Relaxed crystal structures

TiNbGaC (P63mc), relaxed in r2SCAN:
{"group": "P6_3mc", "cell": {"a": 3.086, "c": 13.548}, "sites": [["Ti", "2b", "1/3", "2/3", 0], ["Nb", "2b", "1/3", "2/3", 0.3229], ["Ga", "2b", "1/3", "2/3", 0.6597], ["C", "2a", 0, 0, 0.4173]]}

Nb2Ga2C (R-3m), relaxed in r2SCAN:
{"group": "R-3m", "cell": {"a": 3.112, "c": 27.924}, "sites": [["Nb", "6c", 0, 0, 0.2891], ["Ga", "6c", 0, 0, 0.456], ["C", "3a", 0, 0, 0]]}

GaSb (I-4m2), relaxed in r2SCAN:
{"group": "I-4m2", "cell": {"a": 5.469, "c": 3.136}, "sites": [["Ga", "2a", 0, 0, 0], ["Sb", "2c", 0, 0.5, 0.25]]}

AgGaAl6 (R-3m), relaxed in r2SCAN:
{"group": "R-3m", "cell": {"a": 2.868, "c": 54.619}, "sites": [["Ag", "3a", 0, 0, 0], ["Ga", "3b", 0, 0, 0.5], ["Al", "6c", 0, 0, 0.1248], ["Al", "6c", 0, 0, 0.2501], ["Al", "6c", 0, 0, 0.3749]]}

AgGaAl6 (P-6m2), relaxed in r2SCAN:
{"group": "P-6m2", "cell": {"a": 2.873, "c": 18.179}, "sites": [["Ag", "1a", 0, 0, 0], ["Al", "2h", "1/3", "2/3", 0.1248], ["Al", "2i", "2/3", "1/3", 0.249], ["Al", "2g", 0, 0, 0.3731], ["Ga", "1d", "1/3", "2/3", 0.5]]}

Mo2GaAlB2 (Amm2), relaxed in r2SCAN:
{"group": "Amm2", "cell": {"a": 3.113, "b": 3.216, "c": 13.834}, "sites": [["Mo", "2a", 0, 0, 0.411], ["Mo", "2b", 0.5, 0, 0.5904], ["Al", "2a", 0, 0, 0.2013], ["Ga", "2b", 0.5, 0, 0.7998], ["B", "2a", 0, 0, 0.0343], ["B", "2b", 0.5, 0, 0.9674]]}

ScNiGa5 (P4/mmm), relaxed in r2SCAN:
{"group": "P4/mmm", "cell": {"a": 4.137, "c": 6.516}, "sites": [["Sc", "1a", 0, 0, 0], ["Ni", "1b", 0, 0, 0.5], ["Ga", "1c", 0.5, 0.5, 0], ["Ga", "4i", 0, 0.5, 0.2998]]}

MgCuGa5 (P4/mmm), relaxed in r2SCAN:
{"group": "P4/mmm", "cell": {"a": 4.248, "c": 6.599}, "sites": [["Mg", "1a", 0, 0, 0], ["Cu", "1b", 0, 0, 0.5], ["Ga", "1c", 0.5, 0.5, 0], ["Ga", "4i", 0, 0.5, 0.2917]]}

ScPtGa5 (P4/mmm), relaxed in r2SCAN:
{"group": "P4/mmm", "cell": {"a": 4.265, "c": 6.642}, "sites": [["Sc", "1a", 0, 0, 0], ["Pt", "1b", 0, 0, 0.5], ["Ga", "1c", 0.5, 0.5, 0], ["Ga", "4i", 0, 0.5, 0.2879]]}
